Relaxed structures: P63/mmc Hf(0001) on P21/c SrBiO3(10-1)

12 cells of Hf(0001) on 2 of SrBiO3(10-1), with [11-20] along [010]; the film is strained by +2.5% and −3.9% in the plane and −0.1% along its normal. The learned potential PET-MAD placed the film on the substrate, for up to three pairs of terminations. DFT then relaxed up to 6 Å on each side of the interface, with the rest of the substrate held and the rest of the film rigid, and the same atoms of each slab alone.

The interface (Bi32Hf60O96Sr32), relaxed in r2SCAN+rVV10:
220
Lattice="6.1206 0 0 0 16.9575 0 0 0 48" pbc="T T F"
O 0.703 8.381 6.532
O 0.703 16.86 6.532
O 0.891 4.292 6.695
O 0.891 12.77 6.695
O 3.132 2.191 6.865
O 3.132 10.67 6.865
Sr 5.752 2.084 7.085
Sr 5.752 10.563 7.085
Bi 2.608 0.008 7.248
Bi 2.608 8.486 7.248
Sr 5.74 6.345 7.387
Sr 5.74 14.824 7.387
Bi 2.75 4.156 7.526
Bi 2.75 12.635 7.526
O 3.154 6.234 7.604
O 3.154 14.713 7.604
O 4.709 3.959 8.459
O 4.709 12.438 8.459
O 4.912 0.44 8.739
O 4.912 8.919 8.739
O 1.909 0.308 9.266
O 1.909 8.787 9.266
O 2.045 3.902 9.43
O 2.045 12.381 9.43
O 0.263 6.437 9.743
O 0.263 14.916 9.743
Sr 3.413 2.017 10.291
Bi 6.114 4.207 10.347
Bi 0.009 8.467 10.326
Sr 3.413 10.496 10.291
Bi 6.114 12.686 10.347
Bi 0.009 16.946 10.326
Sr 2.778 6.349 10.377
Sr 2.778 14.828 10.377
O 5.944 2.007 10.962
O 5.944 10.486 10.962
O 4.365 7.989 11.448
O 4.365 16.468 11.448
O 4.231 4.676 11.591
O 4.231 13.155 11.591
O 1.17 8.041 12.06
O 1.17 16.52 12.06
O 1.305 4.729 12.203
O 1.305 13.207 12.203
O 2.805 2.22 12.693
O 2.805 10.699 12.693
Sr 5.811 6.366 13.232
Sr 5.811 14.845 13.232
Bi 3.06 0 13.31
Bi 3.06 4.239 13.31
Bi 3.06 8.479 13.31
Bi 3.06 12.718 13.31
Sr 0.31 2.113 13.387
Sr 0.31 10.592 13.387
O 3.316 6.259 13.926
O 3.316 14.737 13.926
O 4.816 3.75 14.416
O 4.816 12.229 14.416
O 4.95 0.437 14.56
O 4.95 8.916 14.56
O 1.89 3.802 15.028
O 1.89 12.281 15.028
O 1.756 0.489 15.171
O 1.756 8.968 15.171
O 0.255 6.46 15.661
O 0.255 14.938 15.661
Sr 3.37 2.127 16.2
Sr 3.37 10.605 16.2
Bi 0 0 16.278
Bi 0 4.239 16.278
Bi 0 8.479 16.278
Bi 0 12.718 16.278
Sr 2.75 6.352 16.355
Sr 2.75 14.831 16.355
O 5.865 2.019 16.895
O 5.865 10.498 16.895
O 4.365 7.989 17.385
O 4.365 16.468 17.385
O 4.231 4.677 17.528
O 4.231 13.155 17.528
O 1.17 8.042 17.996
O 1.17 16.52 17.996
O 1.305 4.729 18.139
O 1.305 13.207 18.139
O 2.805 2.22 18.63
O 2.805 10.699 18.63
Bi 3.06 0 19.246
Bi 3.06 4.239 19.246
Sr 5.811 6.366 19.169
Bi 3.06 8.479 19.246
Bi 3.06 12.718 19.246
Sr 5.811 14.845 19.169
Sr 0.31 2.113 19.324
Sr 0.31 10.592 19.324
O 3.316 6.259 19.863
O 3.316 14.737 19.863
O 4.816 3.75 20.353
O 4.816 12.229 20.353
O 4.95 0.437 20.496
O 4.95 8.916 20.496
O 1.89 3.802 20.965
O 1.89 12.281 20.965
O 1.756 0.489 21.108
O 1.756 8.968 21.108
O 0.255 6.46 21.598
O 0.255 14.938 21.598
Sr 3.37 2.127 22.137
Sr 3.37 10.605 22.137
Bi 0 0 22.215
Bi 0 4.239 22.215
Bi 0 8.479 22.215
Bi 0 12.718 22.215
Sr 2.75 6.352 22.292
Sr 2.75 14.831 22.292
O 5.865 2.019 22.831
O 5.865 10.498 22.831
O 4.365 7.989 23.321
O 4.365 16.468 23.321
O 4.231 4.677 23.465
O 4.231 13.155 23.465
O 1.17 8.042 23.933
O 1.17 16.52 23.933
O 1.222 13.213 24.172
O 1.236 4.674 24.254
O 2.706 2.097 24.477
O 2.682 10.584 24.505
Bi 3.098 0.033 25.093
Bi 3.045 8.492 25.065
Sr 0.304 2.159 25.183
Bi 3.09 4.249 25.205
Sr 5.884 6.373 25.217
Sr 0.262 10.56 25.224
Bi 3.041 12.763 25.18
Sr 5.848 14.882 25.176
O 3.473 6.348 25.759
O 3.466 14.833 25.83
O 5 0.544 26.524
O 4.918 8.907 26.798
O 5.253 12.088 26.848
O 5.481 3.645 27.007
O 1.82 8.935 27.13
O 1.921 0.475 27.381
O 0.312 15.007 27.699
O 2.336 4.301 27.753
O 0.413 6.471 27.752
Sr 3.385 10.703 27.825
O 1.996 12.671 27.774
Sr 3.596 2.242 27.958
Sr 3.076 6.646 28.037
Sr 2.837 15.02 28.076
Bi 0.099 0.081 28.288
Bi 0.134 8.556 28.375
Bi 0.092 12.824 28.545
Bi 0.463 4.417 28.581
O 4.908 2.523 30.273
O 2.202 8.12 30.309
O 3.616 10.98 30.293
O 3.453 16.634 30.326
O 3.617 5.459 30.363
O 2.103 13.976 30.39
Hf 5.061 0.696 31.301
Hf 2.163 12.083 31.299
Hf 3.522 3.582 31.367
Hf 3.605 9.187 31.387
Hf 5.204 11.886 31.431
Hf 2.005 0.605 31.519
Hf 0.461 3.393 31.467
Hf 5.138 6.289 31.528
Hf 2.076 6.364 31.47
Hf 0.546 9.055 31.451
Hf 0.573 14.795 31.544
Hf 3.651 14.868 31.485
Hf 2.086 10.186 33.84
Hf 0.502 1.661 33.946
Hf 3.588 1.699 33.88
Hf 2.023 4.524 33.92
Hf 5.075 4.478 33.901
Hf 3.583 7.367 33.907
Hf 5.135 10.138 33.922
Hf 0.579 12.968 33.912
Hf 3.643 12.964 33.866
Hf 5.154 15.878 33.926
Hf 0.555 7.35 33.958
Hf 2.124 15.777 33.959
Hf 2.072 0.634 36.456
Hf 5.133 0.634 36.456
Hf 0.542 3.461 36.456
Hf 3.603 3.461 36.456
Hf 2.072 6.287 36.456
Hf 5.133 6.287 36.456
Hf 0.542 9.113 36.456
Hf 3.603 9.113 36.456
Hf 2.072 11.939 36.456
Hf 5.133 11.939 36.456
Hf 0.542 14.766 36.456
Hf 3.603 14.766 36.456
Hf 0.543 1.698 39.019
Hf 3.603 1.698 39.019
Hf 2.073 4.524 39.019
Hf 5.134 4.524 39.019
Hf 0.543 7.351 39.019
Hf 3.603 7.351 39.019
Hf 2.073 10.177 39.019
Hf 5.134 10.177 39.019
Hf 0.543 13.003 39.019
Hf 3.603 13.003 39.019
Hf 2.073 15.829 39.019
Hf 5.134 15.829 39.019
Hf 2.072 0.683 41.439
Hf 5.132 0.683 41.439
Hf 0.542 3.51 41.439
Hf 3.602 3.51 41.439
Hf 2.072 6.336 41.439
Hf 5.132 6.336 41.439
Hf 0.542 9.162 41.439
Hf 3.602 9.162 41.439
Hf 2.072 11.988 41.439
Hf 5.132 11.988 41.439
Hf 0.542 14.815 41.439
Hf 3.602 14.815 41.439

The strained slab of P63/mmc Hf(0001) alone (Hf60), relaxed in r2SCAN+rVV10:
60
Lattice="6.1206 0 0 0 16.9575 0 0 0 23.04" pbc="T T F"
Hf 2.155 0.586 6.571
Hf 5.215 0.589 6.57
Hf 0.625 3.414 6.571
Hf 3.685 3.414 6.571
Hf 2.155 6.239 6.571
Hf 5.215 6.241 6.57
Hf 0.624 9.067 6.571
Hf 3.686 9.066 6.571
Hf 2.155 11.895 6.569
Hf 5.216 11.89 6.572
Hf 0.626 14.718 6.571
Hf 3.684 14.72 6.57
Hf 0.625 1.621 8.945
Hf 3.685 1.621 8.946
Hf 2.155 4.447 8.946
Hf 5.215 4.448 8.946
Hf 0.625 7.274 8.946
Hf 3.685 7.274 8.946
Hf 2.155 10.101 8.944
Hf 5.215 10.099 8.948
Hf 0.625 12.926 8.946
Hf 3.685 12.927 8.945
Hf 2.155 15.752 8.947
Hf 5.215 15.753 8.945
Hf 2.155 0.548 11.522
Hf 5.215 0.548 11.522
Hf 0.625 3.374 11.522
Hf 3.685 3.374 11.522
Hf 2.155 6.2 11.522
Hf 5.215 6.2 11.522
Hf 0.625 9.027 11.522
Hf 3.685 9.027 11.522
Hf 2.155 11.853 11.522
Hf 5.215 11.853 11.522
Hf 0.625 14.679 11.522
Hf 3.685 14.679 11.522
Hf 0.626 1.612 14.084
Hf 3.686 1.612 14.084
Hf 2.156 4.438 14.084
Hf 5.216 4.438 14.084
Hf 0.626 7.264 14.084
Hf 3.686 7.264 14.084
Hf 2.156 10.09 14.084
Hf 5.216 10.09 14.084
Hf 0.626 12.917 14.084
Hf 3.686 12.917 14.084
Hf 2.156 15.743 14.084
Hf 5.216 15.743 14.084
Hf 2.154 0.597 16.504
Hf 5.215 0.597 16.504
Hf 0.624 3.423 16.504
Hf 3.684 3.423 16.504
Hf 2.154 6.249 16.504
Hf 5.215 6.249 16.504
Hf 0.624 9.075 16.504
Hf 3.684 9.075 16.504
Hf 2.154 11.902 16.504
Hf 5.215 11.902 16.504
Hf 0.624 14.728 16.504
Hf 3.684 14.728 16.504

The interface (Bi32Hf60O96Sr32), relaxed in r2SCAN+rVV10:
220
Lattice="6.1206 0 0 0 16.9575 0 0 0 50.4" pbc="T T F"
O 4.237 8.45 7.513
O 4.237 16.929 7.513
O 0.944 8.107 7.856
O 0.944 16.586 7.856
Sr 5.795 1.707 8.226
Sr 5.795 10.186 8.226
O 2.297 2.08 8.65
Bi 2.766 4.231 8.747
Sr 5.494 6.578 8.737
O 2.297 10.559 8.65
Bi 2.766 12.71 8.747
Sr 5.494 15.056 8.737
Bi 2.673 8.473 8.774
Bi 2.673 16.952 8.774
O 4.806 3.989 9.049
O 4.806 12.467 9.049
O 3.13 6.495 9.379
O 3.13 14.974 9.379
O 4.906 0.515 10.139
O 4.906 8.994 10.139
O 1.927 0.254 10.797
O 2.175 4.09 10.767
O 1.927 8.733 10.797
O 2.175 12.569 10.767
O 0.154 6.453 11.136
O 0.154 14.931 11.136
Sr 3.383 2.09 11.643
Sr 3.383 10.569 11.643
Bi 6.116 0.008 11.736
Bi 0.111 4.245 11.715
Bi 6.116 8.487 11.736
Bi 0.111 12.723 11.715
Sr 2.767 6.399 11.798
Sr 2.767 14.877 11.798
O 5.951 2.029 12.354
O 5.951 10.508 12.354
O 4.365 7.989 12.832
O 4.365 16.468 12.832
O 4.231 4.676 12.975
O 4.231 13.155 12.975
O 1.17 8.041 13.444
O 1.17 16.52 13.444
O 1.305 4.729 13.587
O 1.305 13.207 13.587
O 2.805 2.22 14.077
O 2.805 10.699 14.077
Sr 5.811 6.366 14.616
Sr 5.811 14.845 14.616
Bi 3.06 0 14.694
Bi 3.06 4.239 14.694
Bi 3.06 8.479 14.694
Bi 3.06 12.718 14.694
Sr 0.31 2.113 14.771
Sr 0.31 10.592 14.771
O 3.316 6.259 15.31
O 3.316 14.737 15.31
O 4.816 3.75 15.8
O 4.816 12.229 15.8
O 4.95 0.437 15.944
O 4.95 8.916 15.944
O 1.89 3.802 16.412
O 1.89 12.281 16.412
O 1.756 0.489 16.555
O 1.756 8.968 16.555
O 0.255 6.46 17.045
O 0.255 14.938 17.045
Sr 3.37 2.127 17.584
Sr 3.37 10.605 17.584
Bi 0 0 17.662
Bi 0 4.239 17.662
Sr 2.75 6.352 17.74
Bi 0 8.479 17.662
Bi 0 12.718 17.662
Sr 2.75 14.831 17.74
O 5.865 2.019 18.279
O 5.865 10.498 18.279
O 4.365 7.989 18.769
O 4.365 16.468 18.769
O 4.231 4.677 18.912
O 4.231 13.155 18.912
O 1.17 8.042 19.38
O 1.17 16.52 19.38
O 1.305 4.729 19.524
O 1.305 13.207 19.524
O 2.805 2.22 20.014
O 2.805 10.699 20.014
Bi 3.06 0 20.63
Bi 3.06 4.239 20.63
Sr 5.811 6.366 20.553
Bi 3.06 8.479 20.63
Bi 3.06 12.718 20.63
Sr 5.811 14.845 20.553
Sr 0.31 2.113 20.708
Sr 0.31 10.592 20.708
O 3.316 6.259 21.247
O 3.316 14.737 21.247
O 4.816 3.75 21.737
O 4.816 12.229 21.737
O 4.95 0.437 21.88
O 4.95 8.916 21.88
O 1.89 3.802 22.349
O 1.89 12.281 22.349
O 1.756 0.489 22.492
O 1.756 8.968 22.492
O 0.255 6.46 22.982
O 0.255 14.938 22.982
Sr 3.37 2.127 23.521
Sr 3.37 10.605 23.521
Bi 0 0 23.599
Bi 0 4.239 23.599
Bi 0 8.479 23.599
Bi 0 12.718 23.599
Sr 2.75 6.352 23.676
Sr 2.75 14.831 23.676
O 5.865 2.019 24.215
O 5.865 10.498 24.215
O 4.365 7.989 24.705
O 4.365 16.468 24.705
O 4.231 4.677 24.849
O 4.231 13.155 24.849
O 1.17 8.042 25.317
O 1.17 16.52 25.317
O 1.281 4.83 25.404
O 1.282 13.343 25.421
O 2.659 2.1 25.844
O 2.584 10.601 25.835
Bi 3.036 8.524 26.45
Bi 3.068 0.036 26.461
Bi 3.005 4.272 26.527
Sr 5.813 6.299 26.532
Bi 3 12.753 26.531
Sr 5.814 14.802 26.543
Sr 0.229 1.974 26.613
Sr 0.215 10.412 26.616
O 3.372 6.395 27.06
O 3.417 14.858 27.171
O 5.357 3.852 27.85
O 5.351 12.236 27.929
O 4.832 0.583 28.183
O 4.981 9.045 28.367
O 1.86 8.874 28.556
O 1.683 0.638 28.78
O 2.112 4.467 29.108
O 2.131 12.748 29.106
O 0.254 15.043 29.134
O 5.889 6.532 29.216
Sr 3.34 2.339 29.318
Sr 3.439 10.736 29.276
Sr 3.243 6.686 29.374
Sr 2.809 15.168 29.403
Bi 0.131 4.462 29.643
Bi 0.162 12.907 29.664
Bi 6.063 0.193 29.946
Bi 0.241 8.656 29.966
O 2.345 2.799 31.759
O 3.816 5.575 31.763
O 3.797 11.28 31.753
O 2.302 14.095 31.788
O 0.856 5.567 31.871
O 5.247 14.079 31.873
Hf 5.378 6.528 32.75
Hf 2.328 0.989 32.826
Hf 3.85 3.764 32.845
Hf 2.27 12.249 32.802
Hf 0.733 15.018 32.773
Hf 5.36 0.878 32.907
Hf 0.809 3.726 32.873
Hf 2.32 6.566 32.895
Hf 0.748 9.362 32.908
Hf 3.8 9.47 32.856
Hf 5.316 12.226 32.876
Hf 3.796 15.057 32.921
Hf 0.774 1.938 35.341
Hf 3.821 1.957 35.334
Hf 2.318 4.755 35.331
Hf 5.361 4.831 35.329
Hf 3.857 7.624 35.322
Hf 5.35 10.414 35.343
Hf 2.293 10.45 35.322
Hf 3.798 13.225 35.331
Hf 0.764 13.309 35.331
Hf 2.256 16.115 35.336
Hf 0.76 7.591 35.353
Hf 5.361 16.068 35.371
Hf 2.295 0.912 37.878
Hf 5.355 0.912 37.878
Hf 0.765 3.739 37.878
Hf 3.825 3.739 37.878
Hf 2.295 6.565 37.878
Hf 5.355 6.565 37.878
Hf 0.765 9.391 37.878
Hf 3.825 9.391 37.878
Hf 2.295 12.217 37.878
Hf 5.355 12.217 37.878
Hf 0.765 15.044 37.878
Hf 3.825 15.044 37.878
Hf 0.766 1.976 40.44
Hf 3.826 1.976 40.44
Hf 2.296 4.803 40.44
Hf 5.356 4.803 40.44
Hf 0.766 7.629 40.44
Hf 3.826 7.629 40.44
Hf 2.296 10.455 40.44
Hf 5.356 10.455 40.44
Hf 0.766 13.281 40.44
Hf 3.826 13.281 40.44
Hf 2.296 16.108 40.44
Hf 5.356 16.108 40.44
Hf 2.294 0.962 42.861
Hf 5.355 0.962 42.861
Hf 0.764 3.788 42.861
Hf 3.825 3.788 42.861
Hf 2.294 6.614 42.861
Hf 5.355 6.614 42.861
Hf 0.764 9.44 42.861
Hf 3.825 9.44 42.861
Hf 2.294 12.267 42.861
Hf 5.355 12.267 42.861
Hf 0.764 15.093 42.861
Hf 3.825 15.093 42.861
